Relaxed point defects in Mg4GeS6 (Cc)

Each is one defect in a periodic cell, named by the atoms that it adds and removes. Nearby atoms may have rearranged, and its site needn't be the most stable one. Unless it was free, the lattice is the bulk crystal's, which may come from another functional.

One S vacancy (Ge6Mg24S35, charge +2), loosely relaxed in r2SCAN:
65
Lattice="-6.0915 10.421 -0.006 -6.0915 -10.421 -0.006 -4.2466 0 11.4831" pbc="T T T"
S -8.338 5.341 0.034
S -8.233 -1.807 0.078
S -2.168 1.764 0.06
S -5.197 -6.813 2.089
S -5.318 0.153 2.051
S -5.291 7.062 2.074
S -8.404 -5.173 2.202
Mg -9.016 -2.751 2.225
S -2.258 -1.71 2.232
Mg -2.799 0.687 2.18
Mg -9.393 5.229 2.243
S -5.2 -3.319 2.337
S -11.379 0.31 2.298
S -5.75 3.867 2.284
Ge -6.35 -5.135 2.922
Ge -6.251 8.865 2.879
Ge -5.844 1.946 3.082
Mg -5.864 -1.382 4.031
Mg -11.984 2.14 3.997
Mg -5.997 5.868 4.183
S -8.261 -1.945 4.427
S -8.303 -8.924 4.457
S -8.379 5.135 4.491
S -6.244 -5.366 5.102
S -12.227 -1.88 5.062
S -6.19 1.622 5.146
Mg -8.237 2.982 5.719
S -10.395 -5.248 5.835
Mg -8.232 -4.047 5.764
S -4.256 -1.774 5.847
Mg -10.002 -0.763 5.793
S -10.333 1.678 5.766
Mg -10.16 6.204 5.845
Mg -8.152 9.79 5.787
Mg -9.818 -7.626 5.971
S -7.56 -7.104 7.726
S -7.495 -0.146 7.747
Mg -11.218 2.685 7.815
S -7.514 6.817 7.806
Mg -11.225 -4.277 7.952
S -10.518 -1.881 7.965
Mg -5.123 -0.838 7.951
S -4.422 1.559 8.017
S -7.336 3.219 8.031
S -10.542 5.052 8
S -7.351 -3.715 8.076
S -13.419 -0.275 8.209
Ge -8.439 4.995 8.628
Ge -8.45 -8.867 8.722
Ge -8.441 -1.916 8.657
Mg -8.06 -5.571 9.677
Mg -8.014 1.348 9.677
Mg -14.226 -2.43 9.907
S -10.439 1.91 10.042
S -10.453 -5.074 10.158
S -10.436 8.897 10.19
Mg -12.256 0.337 10.46
S -8.365 -1.582 10.832
S -8.385 5.295 10.817
S -14.271 1.829 10.886
Mg -10.499 4.053 11.29
Mg -10.294 -9.787 11.438
Mg -6.148 -2.652 11.418
Mg -12.248 -6.211 11.459
Mg -10.316 -2.98 11.45

One S vacancy (Ge6Mg24S35, charge +1, atomic moments summing to 0.6 μB), relaxed in r2SCAN:
65
Lattice="-6.0915 10.421 -0.006 -6.0915 -10.421 -0.006 -4.2466 0 11.4831" pbc="T T T"
Mg -6.046 -2.936 0.033
Mg -6.052 -9.796 0.053
S -8.23 -1.771 0.079
S -2.164 1.793 0.102
S -8.274 5.332 0.081
S -5.249 -6.833 2.076
S -5.426 0.06 2.056
S -5.327 7.081 2.065
S -8.375 -5.069 2.176
Mg -9.056 -2.659 2.234
S -2.243 -1.577 2.194
Mg -3.043 0.796 2.206
Mg -9.423 5.18 2.231
S -11.234 0.264 2.346
S -5.328 3.68 2.294
S -5.123 -3.33 2.368
Ge -6.467 1.87 2.822
Ge -6.33 -5.103 2.921
Ge -12.355 -1.533 2.909
Mg -11.981 2.11 3.989
Mg -5.91 5.584 3.98
Mg -5.922 -1.165 4.162
S -8.309 -8.911 4.442
S -8.327 5.028 4.433
S -8.283 -1.961 4.469
S -6.256 1.552 5.031
S -6.22 -5.379 5.096
S -12.268 -1.854 5.087
Mg -4.017 2.682 5.718
Mg -8.22 2.884 5.744
S -10.402 -5.292 5.812
Mg -8.227 -4.1 5.765
Mg -10.061 -0.78 5.778
S -10.363 1.666 5.807
Mg -10.103 6.19 5.764
Mg -8.162 9.839 5.801
S -4.242 -1.782 5.867
S -7.487 -7.064 7.792
S -7.461 -0.143 7.783
S -7.477 6.827 7.802
Mg -11.195 -4.287 7.936
S -4.4 1.57 7.919
Mg -11.185 2.711 7.873
S -10.498 5.08 7.935
S -10.496 -1.89 7.962
Mg -5.089 -0.822 7.971
S -7.353 -3.736 8.079
S -7.331 3.211 8.053
S -13.395 -0.237 8.221
Ge -8.421 5.009 8.615
Ge -8.452 -8.825 8.683
Ge -8.419 -1.924 8.655
Mg -8.024 -5.585 9.736
Mg -8.005 1.329 9.728
Mg -14.201 -2.418 9.904
S -10.422 1.949 10.109
S -10.427 -5.031 10.178
S -10.413 8.918 10.21
Mg -12.277 0.403 10.51
S -8.334 -1.582 10.828
S -8.357 5.343 10.802
S -14.327 1.864 10.867
Mg -12.225 -6.182 11.467
Mg -6.113 -2.645 11.461
Mg -10.395 4.066 11.465

One Mg vacancy (Ge6Mg23S36, charge -2), loosely relaxed in r2SCAN:
65
Lattice="-6.0915 10.421 -0.006 -6.0915 -10.421 -0.006 -4.2466 0 11.4831" pbc="T T T"
Mg -6.125 -2.878 0.033
Mg -6.116 4.125 0.009
S -8.257 -1.612 0.065
S -2.269 1.902 0.07
S -8.291 5.317 0.104
S -5.359 -6.849 2.083
S -8.337 -4.945 2.135
S -2.198 -1.499 2.07
S -5.292 0.149 2.062
Mg -2.904 0.865 2.104
S -5.33 7.058 2.062
Mg -9.105 -2.532 2.196
S -8.346 1.889 2.177
Mg -9.075 4.263 2.191
S -5.157 -3.23 2.323
S -5.281 3.797 2.344
S -10.943 0.081 2.817
Ge -6.29 -5.02 2.889
Ge -6.276 1.936 2.885
Ge -6.286 8.858 2.905
Mg -5.86 -1.34 3.972
Mg -11.933 2.096 4.026
Mg -5.957 5.668 4.045
S -8.253 -8.936 4.414
S -8.239 -1.957 4.437
S -8.344 4.964 4.457
S -6.227 -5.306 5.071
S -12.483 -2.09 5.06
S -6.169 1.63 5.06
Mg -10.264 -0.754 5.34
Mg -10.108 6.166 5.75
S -10.381 -5.297 5.799
Mg -8.242 -4.045 5.772
S -4.296 -1.816 5.811
Mg -3.901 2.691 5.758
Mg -8.207 2.842 5.783
Mg -8.235 9.813 5.807
S -10.38 1.686 5.903
S -7.524 -7.097 7.721
S -10.456 -1.863 7.683
S -7.421 -0.123 7.816
S -7.424 6.796 7.794
Mg -11.124 -4.235 7.918
S -4.375 1.526 7.858
S -10.496 5.076 7.931
Mg -5.076 -0.852 7.979
Mg -11.235 2.708 7.955
S -7.467 -3.81 8.112
S -13.435 -0.262 8.116
S -7.371 3.201 8.091
Ge -8.455 -1.909 8.562
Ge -8.422 5.03 8.64
Ge -8.45 -8.875 8.702
Mg -8.088 -5.817 9.846
Mg -14.166 -2.178 9.752
Mg -8.032 1.334 9.797
S -10.429 8.598 9.998
S -10.468 -4.98 10.184
S -10.465 1.994 10.186
S -8.417 -1.582 10.751
S -14.438 2.042 10.808
S -8.354 5.4 10.808
Mg -6.13 -2.629 11.361
Mg -12.337 0.867 11.395
Mg -12.28 -6.175 11.463

One Mg vacancy (Ge6Mg23S36, charge -1, atomic moments summing to 0.6 μB), relaxed in r2SCAN:
65
Lattice="-6.0915 10.421 -0.006 -6.0915 -10.421 -0.006 -4.2466 0 11.4831" pbc="T T T"
Mg -6.11 -2.856 0.046
Mg -6.111 4.106 0.033
S -8.253 -1.607 0.079
S -2.4 1.969 0.098
S -8.287 5.301 0.109
S -2.167 -1.435 2.029
S -5.334 7.066 2.043
S -5.381 -6.858 2.062
S -8.331 -4.934 2.133
S -5.308 0.143 2.055
Mg -9.107 -2.528 2.211
Mg -2.951 0.888 2.187
S -8.344 1.898 2.193
Mg -9.095 4.262 2.2
S -5.129 -3.237 2.325
S -5.243 3.776 2.349
S -10.933 0.092 2.826
Ge -6.282 -5.018 2.883
Ge -6.274 1.935 2.898
Ge -6.268 8.868 2.909
Mg -5.87 -1.351 3.961
Mg -5.94 5.664 4.037
Mg -11.937 2.126 4.05
S -8.238 -1.966 4.447
S -8.257 -8.927 4.453
S -8.33 4.958 4.452
S -6.216 -5.338 5.062
S -12.475 -2.102 5.055
S -6.162 1.609 5.07
Mg -10.259 -0.746 5.341
Mg -10.1 6.149 5.728
S -10.369 -5.304 5.801
Mg -8.225 -4.06 5.775
S -4.279 -1.83 5.779
Mg -3.926 2.679 5.791
Mg -8.199 2.834 5.77
Mg -8.219 9.798 5.795
S -10.377 1.697 5.916
S -7.538 -7.092 7.733
S -10.465 -1.861 7.683
S -7.43 -0.121 7.795
S -7.421 6.792 7.79
Mg -11.12 -4.237 7.898
Mg -5.102 -0.868 7.888
S -4.396 1.508 7.915
S -10.499 5.106 7.944
Mg -11.245 2.726 7.952
S -7.423 -3.786 8.119
S -13.444 -0.265 8.114
S -7.371 3.2 8.088
Ge -8.463 -1.91 8.546
Ge -8.422 5.028 8.635
Ge -8.448 -8.877 8.712
Mg -14.072 -2.17 9.732
Mg -8.097 1.319 9.741
Mg -8.079 -5.818 9.849
S -10.439 8.473 9.932
S -10.441 -4.951 10.171
S -10.484 2 10.181
S -8.417 -1.543 10.734
S -14.45 2.017 10.823
S -8.349 5.385 10.81
Mg -6.21 -2.663 11.389
Mg -12.331 0.87 11.422
Mg -12.208 -6.107 11.467

One interstitial S atom (Ge6Mg24S37, charge -2), loosely relaxed in r2SCAN:
67
Lattice="-6.0915 10.421 -0.006 -6.0915 -10.421 -0.006 -4.2466 0 11.4831" pbc="T T T"
S -8.388 -1.64 -0.006
Mg -6.095 3.971 0.032
S -2.175 1.995 0.057
Mg -6.247 -9.989 0.272
Mg -8.016 7.483 0.557
S -1.822 -0.795 1.778
S -5.202 -6.715 2.033
S -5.219 0.159 2.051
S -8.298 1.962 2.06
S -5.226 7.211 2.102
S -8.443 -5.232 2.171
S -5.875 -2.954 2.228
Mg -8.807 -2.733 2.216
Mg -3.067 1.357 2.245
S -5.2 3.728 2.367
Mg -8.905 4.411 2.357
S -10.961 0.372 2.564
Ge -6.351 -5.016 2.793
Ge -12.223 -1.374 2.914
Ge -6.293 1.899 2.871
S -8.635 6.717 2.963
Mg -6.394 5.808 3.956
Mg -5.938 -1.202 4.118
Mg -11.857 2.286 4.052
S -8.256 -8.733 4.502
S -8.369 -1.924 4.551
S -8.154 4.286 4.846
S -6.135 -5.286 4.969
S -6.121 1.349 5.024
S -12.443 -1.845 5.063
Mg -9.757 6.129 5.253
S -10.467 -5.214 5.724
Mg -8.233 -4.123 5.69
Mg -4.058 2.77 5.72
Mg -8.333 9.915 5.723
S -4.294 -1.861 5.835
Mg -10.256 -0.871 5.771
S -10.47 1.543 5.993
Mg -8.133 2.307 6.113
S -10.475 5.069 7.701
S -7.533 -7.119 7.828
S -4.447 1.541 7.84
S -7.458 6.782 7.776
Mg -11.182 -4.273 7.869
S -7.445 -0.15 7.858
S -7.417 -3.791 8.02
S -10.519 -1.876 8.038
Mg -5.062 -0.891 7.982
Mg -11.224 2.75 7.981
S -13.575 -0.322 8.071
S -7.336 3.148 8.292
Ge -8.49 4.995 8.557
Ge -8.521 -8.916 8.662
Ge -8.41 -1.969 8.668
Mg -8.074 -5.618 9.735
Mg -14.292 -2.226 9.74
Mg -8.053 1.224 9.883
S -10.474 -4.965 10.138
S -10.466 1.88 10.168
S -10.53 8.809 10.221
S -8.486 5.441 10.742
S -8.294 -1.67 10.847
S -14.609 1.8 10.828
Mg -12.374 -6.034 11.317
Mg -10.46 -2.738 11.26
Mg -12.364 0.795 11.396
S -12.47 5.107 11.416

One interstitial S atom (Ge6Mg24S37, charge -1, atomic moments summing to 0.7 μB), relaxed in r2SCAN:
67
Lattice="-6.0915 10.421 -0.006 -6.0915 -10.421 -0.006 -4.2466 0 11.4831" pbc="T T T"
S -8.355 -1.629 0.018
Mg -6.133 4.106 -0.004
S -8.287 5.254 0.006
Mg -6.154 -9.854 0.102
S -2.163 1.884 0.109
S -2.136 -1.331 1.941
S -5.275 0.207 1.993
S -5.195 -6.718 2.052
S -5.229 7.156 2.089
S -8.389 -5.176 2.199
S -5.638 -2.979 2.24
Mg -8.893 -2.722 2.206
Mg -2.956 0.98 2.234
S -8.372 1.891 2.166
S -11.283 0.38 2.394
S -5.378 3.855 2.362
Mg -8.896 4.358 2.366
Ge -6.289 -4.983 2.823
Ge -12.327 -1.483 2.854
Ge -6.311 1.946 2.868
S -8.618 6.537 3.413
Mg -5.926 -1.192 4.066
Mg -11.94 2.302 4.05
Mg -6.227 5.734 4.052
S -8.28 -8.817 4.47
S -8.342 -1.912 4.498
S -8.138 4.321 4.914
S -6.133 -5.312 5.003
S -12.39 -1.854 5.034
S -6.084 1.388 5.011
Mg -9.846 6.1 5.575
S -10.414 -5.229 5.746
Mg -8.203 -4.102 5.686
Mg -10.235 -0.854 5.712
Mg -4.025 2.751 5.707
Mg -8.3 9.849 5.717
S -4.326 -1.822 5.853
S -10.469 1.56 5.935
Mg -8.119 2.253 6.122
S -7.476 6.78 7.744
S -7.496 -7.075 7.781
S -7.486 -0.085 7.811
Mg -11.188 -4.285 7.872
Mg -5.093 -0.763 7.911
S -4.432 1.631 7.888
S -10.499 5.077 7.86
S -7.407 -3.754 8.037
S -10.549 -1.874 7.956
Mg -11.213 2.719 7.966
S -13.547 -0.298 8.052
S -7.341 3.14 8.309
Ge -8.468 -8.871 8.619
Ge -8.454 -1.927 8.576
Ge -8.457 4.998 8.608
Mg -14.205 -2.195 9.71
Mg -8.088 -5.655 9.757
Mg -8.089 1.23 9.901
S -10.482 -4.969 10.148
S -10.477 8.923 10.149
S -10.478 1.954 10.201
S -8.345 -1.572 10.754
S -14.507 1.896 10.785
S -8.41 5.452 10.781
Mg -10.439 -2.775 11.33
Mg -12.319 -6.101 11.4
Mg -6.139 -2.739 11.413
Mg -12.308 0.815 11.461

One interstitial Mg atom (Ge6Mg25S36, charge +2), relaxed in r2SCAN:
67
Lattice="-6.0915 10.421 -0.006 -6.0915 -10.421 -0.006 -4.2466 0 11.4831" pbc="T T T"
S -8.216 -1.71 0
S -2.117 1.813 0.091
Mg -6.09 4.061 0.124
S -5.333 -6.893 2.034
S -10.948 -0.162 1.975
S -8.269 2.196 1.954
S -8.334 -4.987 2.118
Mg -9.21 -2.556 2.1
S -2.207 -1.434 2.116
S -5.404 0.062 2.081
Mg -9.276 4.831 2.104
S -5.433 6.922 2.059
Mg -3.053 0.946 2.183
S -5.029 -3.397 2.264
S -5.037 3.572 2.376
Ge -6.305 -5.088 2.865
Ge -6.308 1.878 2.932
Ge -6.267 8.79 2.869
Mg -10.29 1.749 3.248
Mg -5.868 -1.523 3.923
Mg -5.851 5.436 3.963
S -8.313 -1.947 4.36
S -8.298 5.028 4.384
S -8.485 -8.858 4.503
S -12.249 -1.741 5.04
S -6.194 -5.171 5.076
S -6.446 1.575 5.094
Mg -6.658 -7.551 5.355
Mg -8.313 -4.013 5.74
S -10.453 1.716 5.702
Mg -4.268 2.632 5.737
Mg -8.231 9.826 5.705
S -10.397 -5.335 5.833
S -4.291 -1.779 5.79
Mg -10.013 -0.818 5.796
Mg -8.257 3.055 5.873
Mg -9.783 6.295 5.894
S -7.344 -7.166 7.734
S -7.557 -0.154 7.723
S -7.554 6.759 7.712
S -10.457 4.928 7.833
Mg -11.239 -4.319 7.908
S -10.515 -1.944 7.912
Mg -5.157 -0.79 7.875
S -7.355 -3.768 8.038
S -13.414 -0.302 8.015
S -4.435 1.598 7.955
Mg -11.071 2.58 8.108
S -7.338 3.167 8.153
Ge -8.436 -8.941 8.563
Ge -8.441 -1.967 8.623
Ge -8.437 4.976 8.687
Mg -8.031 -5.6 9.705
Mg -14.13 -2.173 9.691
Mg -7.993 1.201 9.811
S -10.432 -5.027 10.14
S -10.428 8.902 10.079
S -10.356 1.911 10.288
S -14.387 1.93 10.705
S -8.327 -1.562 10.787
S -8.364 5.396 10.832
Mg -10.315 -9.822 11.367
Mg -12.246 -6.16 11.42
Mg -6.097 -2.629 11.419
Mg -12.229 0.726 11.391
Mg -10.311 -2.916 11.458
S -12.463 5.351 11.464

One interstitial Ge atom (Ge7Mg24S36, charge +4), relaxed in r2SCAN:
67
Lattice="-6.0915 10.421 -0.006 -6.0915 -10.421 -0.006 -4.2466 0 11.4831" pbc="T T T"
Mg -7.917 -6.141 0.029
Mg -8.046 0.806 0
Mg -6.11 -9.79 0.058
S -8.276 -1.638 0.098
S -2.161 1.827 0.157
Mg -9.142 4.172 1.939
S -5.417 -6.813 1.996
S -5.386 0.162 2.037
S -5.349 7.13 2.008
S -2.273 -1.485 2.097
S -8.324 -4.954 2.222
S -5.341 -3.138 2.246
Mg -9.059 -2.572 2.219
S -11.312 0.254 2.349
Mg -3.183 1.242 2.267
S -8.447 1.868 2.256
S -5.216 3.748 2.292
Ge -6.356 1.976 2.853
Ge -6.293 -5.072 2.978
Ge -12.324 -1.546 2.971
Ge -3.425 -2.9 3.378
S -8.509 5.61 3.948
Mg -5.723 5.657 3.919
Mg -11.922 2.134 3.99
Mg -6.156 -0.858 4.174
S -8.215 -8.82 4.408
S -8.367 -1.886 4.51
S -6.095 1.615 5.036
S -6.113 -5.32 5.136
S -12.478 -1.908 5.111
S -4.084 -1.931 5.303
S -10.335 -5.253 5.8
Mg -8.15 -4.029 5.775
Mg -10.284 -0.879 5.763
Mg -3.774 2.771 5.804
S -10.418 1.565 5.886
Mg -9.992 6.013 6.047
Mg -8.217 10.105 5.984
Mg -8.097 1.944 6.378
S -4.132 0.96 7.507
S -7.645 -7.129 7.698
S -7.667 6.723 7.651
S -7.518 -0.062 7.839
Mg -11.336 -4.425 7.872
S -7.071 -3.541 8.047
S -10.531 -2.039 7.959
Mg -11.37 2.431 7.991
S -10.513 4.801 8.051
Mg -5.344 -1.073 8.232
S -13.141 -0.231 8.219
S -7.139 3.186 8.265
Ge -8.459 -1.938 8.596
Ge -14.488 1.433 8.655
Ge -8.419 4.907 8.7
Mg -8.07 -5.683 9.686
Mg -14.087 -2.252 9.762
Mg -8.077 1.302 9.926
S -10.44 -5.002 10.11
S -10.463 1.931 10.242
S -10.378 8.874 10.305
S -8.303 -1.547 10.768
S -14.522 1.959 10.785
S -8.274 5.436 10.83
Mg -10.43 -2.752 11.083
Mg -6.142 -2.783 11.312
Mg -10.307 4.116 11.407
S -12.517 5.247 11.45

One interstitial Ge atom (Ge7Mg24S36, charge +2), loosely relaxed in r2SCAN:
67
Lattice="-6.0915 10.421 -0.006 -6.0915 -10.421 -0.006 -4.2466 0 11.4831" pbc="T T T"
Mg -8.016 0.762 -0.005
Mg -5.957 3.579 0.049
Mg -7.85 -6.175 0.055
S -8.478 -1.638 0.058
S -2.195 1.847 0.063
Ge -3.375 -3.031 1.324
S -5.316 -6.685 1.967
S -5.524 7.107 2.015
S -5.415 0.163 2.09
Mg -8.965 4.246 2.097
S -8.412 -5.031 2.18
Mg -9.143 -2.636 2.221
Mg -3.214 1.311 2.245
S -8.427 1.865 2.194
S -5.623 -2.948 2.264
S -11.402 0.297 2.293
S -5.147 3.641 2.407
S -2.493 -1.197 2.516
Ge -6.336 -4.972 2.879
Ge -6.404 8.948 2.917
Ge -6.384 1.915 2.964
Mg -11.999 2.221 3.965
Mg -5.958 5.695 4.086
Mg -6.07 -1.075 4.205
S -8.335 5.015 4.379
S -8.321 -8.731 4.461
S -8.415 -1.933 4.496
S -6.183 -5.277 5.039
S -12.324 -1.907 5.064
S -6.276 1.566 5.133
Mg -8.285 9.878 5.589
S -10.397 -5.24 5.826
Mg -8.214 -4.052 5.815
S -4.326 -1.791 5.81
S -10.416 1.676 5.802
Mg -4.024 2.742 5.813
Mg -8.285 2.897 5.751
Mg -10.071 6.197 5.765
Mg -10.149 -0.779 5.875
S -7.544 -7.027 7.715
S -7.507 6.821 7.798
Mg -11.229 -4.331 7.944
Mg -5.128 -0.866 7.924
S -7.499 -0.2 7.878
S -13.354 -0.119 7.872
S -4.446 1.536 7.944
Mg -11.286 2.611 7.909
S -10.52 5.03 7.92
S -7.307 3.272 8.035
S -10.5 -1.941 8.11
S -7.306 -3.749 8.164
Ge -8.451 -8.836 8.573
Ge -8.459 5.024 8.629
Ge -8.4 -1.989 8.786
Mg -14.032 -1.845 9.486
Mg -7.97 1.439 9.649
Mg -8.002 -5.671 9.729
S -10.42 1.688 10.062
S -10.328 8.872 10.111
S -10.417 -4.998 10.186
S -14.437 1.866 10.752
S -8.447 5.213 10.841
S -8.471 -1.574 11.008
Mg -10.539 6.682 11.099
Mg -10.624 -2.766 11.229
Mg -10.381 -9.824 11.446
S -12.232 4.932 11.384

One interstitial Ge atom (Ge7Mg24S36, charge +3, atomic moments summing to 0.7 μB), relaxed in r2SCAN:
67
Lattice="-6.0915 10.421 -0.006 -6.0915 -10.421 -0.006 -4.2466 0 11.4831" pbc="T T T"
Mg -6.098 -9.83 0.022
Mg -7.916 -6.138 0.014
S -8.262 -1.644 0.088
S -2.13 1.833 0.138
S -2.187 -1.445 1.9
S -5.385 -6.803 2.015
Mg -9.103 4.184 1.989
S -5.326 7.113 2.034
S -5.351 0.126 2.072
S -8.291 -4.933 2.189
Mg -9.06 -2.563 2.213
Mg -3.093 1.086 2.23
S -8.402 1.861 2.23
S -5.281 -3.122 2.342
S -11.256 0.259 2.328
S -5.214 3.753 2.29
Ge -6.317 1.959 2.85
Ge -12.34 -1.525 2.892
Ge -6.27 -5.052 2.98
Ge -3.274 -2.829 3.493
Mg -5.818 5.629 3.931
Mg -11.941 2.124 3.98
S -8.481 5.492 4.045
Mg -6.118 -0.915 4.225
S -8.244 -8.846 4.408
S -8.377 -1.884 4.5
S -12.577 -1.865 5.042
S -6.09 1.6 5.033
S -6.172 -5.361 5.138
S -4.286 -1.911 5.697
Mg -10.336 -0.883 5.686
S -10.371 -5.242 5.793
Mg -8.19 -4.03 5.77
Mg -3.801 2.788 5.784
S -10.426 1.564 5.875
Mg -10.083 6.002 6.043
Mg -8.337 10.087 5.999
Mg -8.095 1.901 6.372
S -4.215 1.175 7.621
S -7.595 -7.103 7.722
S -7.627 6.725 7.672
S -7.474 -0.091 7.826
Mg -11.307 -4.372 7.888
S -10.55 -1.991 7.873
Mg -5.219 -1.092 7.991
Mg -11.346 2.443 7.993
S -7.182 -3.605 8.068
S -10.518 4.821 8.081
S -13.217 -0.226 8.19
S -7.164 3.171 8.257
Ge -8.497 -1.926 8.57
Ge -14.5 1.485 8.663
Ge -8.411 4.915 8.691
Mg -8.065 -5.656 9.697
Mg -14.081 -2.245 9.744
Mg -8.042 1.282 9.905
S -10.432 -4.97 10.134
S -10.44 1.914 10.238
S -10.379 8.878 10.18
S -8.343 -1.534 10.742
S -14.499 1.959 10.804
S -8.274 5.424 10.829
Mg -6.153 -2.769 11.183
Mg -10.379 -2.803 11.314
Mg -10.31 4.109 11.408
Mg -12.281 0.799 11.467
S -12.511 5.26 11.468

One interstitial Ge atom (Ge7Mg24S36, charge +1, atomic moments summing to 0.5 μB), loosely relaxed in r2SCAN:
67
Lattice="-6.0915 10.421 -0.006 -6.0915 -10.421 -0.006 -4.2466 0 11.4831" pbc="T T T"
Mg -7.895 -6.165 0.023
S -8.384 -1.649 0.046
Mg -8.007 0.767 0.007
Mg -6.021 3.61 0.046
S -2.197 1.83 0.072
Ge -3.39 -3.195 1.663
S -5.319 -6.667 1.979
S -5.443 0.176 2.036
S -5.519 7.132 2.026
S -8.419 1.998 2.135
Mg -8.98 4.442 2.109
S -8.454 -5.044 2.17
Mg -9.123 -2.642 2.179
Mg -3.178 1.176 2.232
S -5.663 -2.949 2.34
S -11.391 0.319 2.304
S -5.171 3.693 2.402
S -2.469 -1.254 2.658
Ge -6.389 -4.992 2.91
Ge -6.389 1.949 2.929
Ge -6.37 8.97 2.981
Mg -11.998 2.256 3.978
Mg -5.964 5.672 4.09
Mg -6.081 -1.03 4.2
S -8.32 -8.753 4.448
S -8.417 -1.927 4.448
S -8.313 4.974 4.476
S -6.228 -5.348 5.064
S -12.253 -1.95 5.104
S -6.281 1.541 5.1
Mg -8.272 9.823 5.55
Mg -10.113 6.172 5.747
S -10.41 -5.276 5.826
Mg -8.252 -4.058 5.759
S -4.342 -1.807 5.795
S -10.422 1.671 5.811
Mg -4.028 2.708 5.805
Mg -8.275 2.863 5.796
Mg -10.109 -0.775 5.874
S -7.546 -7.024 7.748
S -13.369 -0.114 7.841
S -7.511 -0.141 7.797
S -7.514 6.828 7.797
Mg -11.233 -4.301 7.928
Mg -5.15 -0.855 7.902
Mg -11.289 2.62 7.919
S -10.544 5.033 7.904
S -7.32 -3.693 8.006
S -10.54 -1.926 8.031
S -4.46 1.549 7.951
S -7.317 3.278 8.074
Ge -8.458 -8.84 8.586
Ge -8.486 5.038 8.624
Ge -8.427 -1.945 8.747
Mg -13.993 -1.837 9.492
Mg -7.983 -5.492 9.652
Mg -7.977 1.398 9.654
S -10.416 1.69 10.064
S -10.295 8.899 10.079
S -10.437 -5.005 10.162
S -14.437 1.811 10.77
S -8.488 5.247 10.849
S -8.227 -1.912 11.001
Mg -10.576 6.755 11.139
Mg -10.486 -2.766 11.241
S -12.248 4.998 11.328
Mg -10.382 -9.836 11.447

S in place of one Mg atom (Ge6Mg23S37, charge +2), loosely relaxed in r2SCAN:
66
Lattice="-6.0915 10.421 -0.006 -6.0915 -10.421 -0.006 -4.2466 0 11.4831" pbc="T T T"
Mg -6.081 -2.988 0.013
Mg -6.089 4.086 0.034
S -6.008 -10.043 0.128
S -8.204 -1.74 0.075
S -2.202 1.95 0.099
S -8.271 5.289 0.106
Mg -7.186 0.458 0.243
S -11.164 0.123 1.94
S -8.323 1.902 1.929
S -2.247 -1.37 2.038
S -5.36 0.127 2.057
S -5.383 7.04 2.062
S -5.371 -6.935 2.249
S -8.349 -5.087 2.196
Mg -9.06 -2.736 2.17
Mg -3.033 1.047 2.205
Mg -9.127 4.271 2.192
S -5.154 -3.275 2.305
S -5.135 3.662 2.338
Ge -6.354 8.835 2.841
Ge -6.283 -5.038 2.909
Ge -6.366 1.938 2.895
Mg -5.91 -1.432 3.957
Mg -5.882 5.49 3.965
S -8.328 -1.919 4.382
S -8.292 4.988 4.4
S -8.353 -8.803 4.482
Mg -12.195 2.679 4.497
S -12.25 -1.591 4.99
S -6.221 -5.246 5.12
S -6.339 1.586 5.051
Mg -8.283 -4.008 5.749
Mg -4.141 2.681 5.7
S -10.384 -5.299 5.808
S -4.265 -1.803 5.756
Mg -9.981 -0.693 5.798
Mg -8.265 2.949 5.814
Mg -9.972 6.197 5.792
Mg -8.247 9.915 5.781
S -10.418 1.725 5.887
S -7.581 -0.104 7.73
S -7.556 6.822 7.661
S -10.544 -1.977 7.849
Mg -5.239 -0.964 7.841
S -4.524 1.452 7.832
Mg -11.3 -4.38 7.887
S -10.513 4.97 7.896
S -7.274 -3.613 8.034
S -7.531 -7.141 8.121
S -13.437 -0.225 8.135
Mg -11.242 2.573 8.053
S -7.222 3.332 8.06
Ge -8.626 -8.963 8.639
Ge -8.51 -1.891 8.628
Ge -8.458 5.047 8.628
Mg -7.899 1.461 9.644
Mg -7.996 -5.333 9.713
Mg -14.017 -2.215 9.687
S -10.372 8.659 10.035
S -10.423 -5.024 10.128
S -10.265 1.958 10.2
S -8.38 -1.63 10.803
S -8.351 5.437 10.795
S -14.855 1.609 10.929
Mg -12.24 -6.072 11.435
Mg -6.157 -2.704 11.454

S in place of one Mg atom (Ge6Mg23S37, charge +4), loosely relaxed in r2SCAN:
66
Lattice="-6.0915 10.421 -0.006 -6.0915 -10.421 -0.006 -4.2466 0 11.4831" pbc="T T T"
Mg -7.865 -6.133 0.121
Mg -1.72 -2.665 0.136
S -8.385 -1.636 0.063
Mg -8.192 0.762 0.118
S -8.168 5.299 0.122
Mg -5.986 4.216 0.31
S -5.337 0.588 1.34
S -5.35 -6.533 1.887
Mg -2.799 0.877 2.045
S -5.437 7.183 1.988
Mg -9.116 -2.647 2.192
Mg -9.044 4.359 2.211
S -8.429 -5.024 2.268
S -2.364 -1.529 2.263
S -8.471 1.933 2.288
S -5.479 -2.796 2.377
S -11.372 0.444 2.396
S -5.204 3.854 2.603
Ge -6.324 -4.766 2.835
Ge -6.357 2.03 2.802
Ge -6.347 8.995 2.873
Mg -6.118 -7.944 3.826
Mg -5.978 5.882 4.124
S -8.364 -8.852 4.33
Mg -6.182 -1.416 4.448
S -8.536 -2.008 4.535
S -8.285 4.925 4.479
S -6.16 1.235 4.855
S -6.152 -5.276 4.991
S -12.372 -1.908 5.037
Mg -4.123 2.71 5.464
Mg -8.054 2.76 5.635
Mg -8.304 9.828 5.614
Mg -8.314 -4.203 5.71
Mg -10.003 6.169 5.683
S -10.504 1.837 5.766
S -10.496 -5.309 5.88
S -4.291 -1.868 5.917
Mg -10.254 -0.924 5.881
S -7.082 -7.335 7.369
S -11.178 2.669 7.611
S -7.369 -0.343 7.677
S -7.685 6.597 7.693
S -4.221 1.727 7.786
S -10.59 4.662 7.926
Mg -11.23 -4.233 7.962
Mg -4.943 -0.721 7.984
S -13.476 -0.479 7.996
S -7.479 -4.051 8.096
S -10.494 -1.854 8.112
S -7.503 2.849 8.055
Ge -14.37 1.408 8.484
Ge -8.346 -2.105 8.606
Ge -8.339 4.74 8.66
Mg -14.202 -2.323 9.757
Mg -7.796 0.923 9.806
Mg -8.172 -5.56 10.05
S -10.519 -4.861 10.244
S -10.378 8.986 10.226
S -14.285 2.108 10.586
S -8.181 -1.63 10.768
S -8.301 5.292 10.775
S -10.063 1.635 11.08
Mg -10.39 -2.652 11.418
Mg -10.176 -9.71 11.467
S -6.246 1.852 11.468
